Relaxed structures from a DFT study of a 4-layer stack of InSe in AbbA BccB CbbC BccB stacking; sites lettered from the bottom, anions in capitals

They can include metastable forms, forms that only their symmetry keeps from distorting, and reference structures, such as a clean host or a free molecule. Many lattices were held, and may come from another functional.

A free-standing sheet (8 In and 8 Se atoms), relaxed in r2SCAN+rVV10:
16
Lattice="3.4685 -2.0026 0 3.4685 2.0026 0 0 0 45" pbc="T T F"
Se 0 0 7.096
In 2.312 0 8.376
In 2.312 0 11.164
Se 0 0 12.444
Se 2.312 0 15.562
In 4.625 0 16.841
In 4.625 0 19.629
Se 2.312 0 20.908
Se 4.625 0 24.067
In 2.312 0 25.347
In 2.312 0 28.135
Se 4.625 0 29.414
Se 2.312 0 32.58
In 4.625 0 33.86
In 4.625 0 36.648
Se 2.312 0 37.928

A free-standing sheet (8 In and 8 Se atoms), relaxed in rev-vdW-DF2:
16
Lattice="3.4942 -2.0174 0 3.4942 2.0174 0 0 0 46" pbc="T T F"
Se 0 0 7.628
In 2.329 0 8.927
In 2.329 0 11.731
Se 0 0 13.033
Se 2.329 0 16.04
In 4.659 0 17.339
In 4.659 0 20.144
Se 2.329 0 21.445
Se 4.659 0 24.518
In 2.329 0 25.819
In 2.329 0 28.624
Se 4.659 0 29.925
Se 2.329 0 33.003
In 4.659 0 34.305
In 4.659 0 37.109
Se 2.329 0 38.408

A free-standing sheet (8 In and 8 Se atoms), relaxed in optB86b-vdW:
16
Lattice="3.4831 -2.011 0 3.4831 2.011 0 0 0 46" pbc="T T F"
Se 0 0 7.617
In 2.322 0 8.922
In 2.322 0 11.72
Se 0 0 13.027
Se 2.322 0 16.036
In 4.644 0 17.341
In 4.644 0 20.14
Se 2.322 0 21.446
Se 4.644 0 24.519
In 2.322 0 25.825
In 2.322 0 28.625
Se 4.644 0 29.931
Se 2.322 0 33.008
In 4.644 0 34.314
In 4.644 0 37.112
Se 2.322 0 38.417

A free-standing sheet (8 In and 8 Se atoms), relaxed in LDA:
16
Lattice="3.422 -1.9757 0 3.422 1.9757 0 0 0 45" pbc="T T F"
Se 0 0 7.508
In 2.281 0 8.789
In 2.281 0 11.532
Se 0 0 12.819
Se 2.281 0 15.69
In 4.563 0 16.975
In 4.563 0 19.719
Se 2.281 0 21.006
Se 4.563 0 23.955
In 2.281 0 25.241
In 2.281 0 27.986
Se 4.563 0 29.272
Se 2.281 0 32.221
In 4.563 0 33.507
In 4.563 0 36.25
Se 2.281 0 37.532
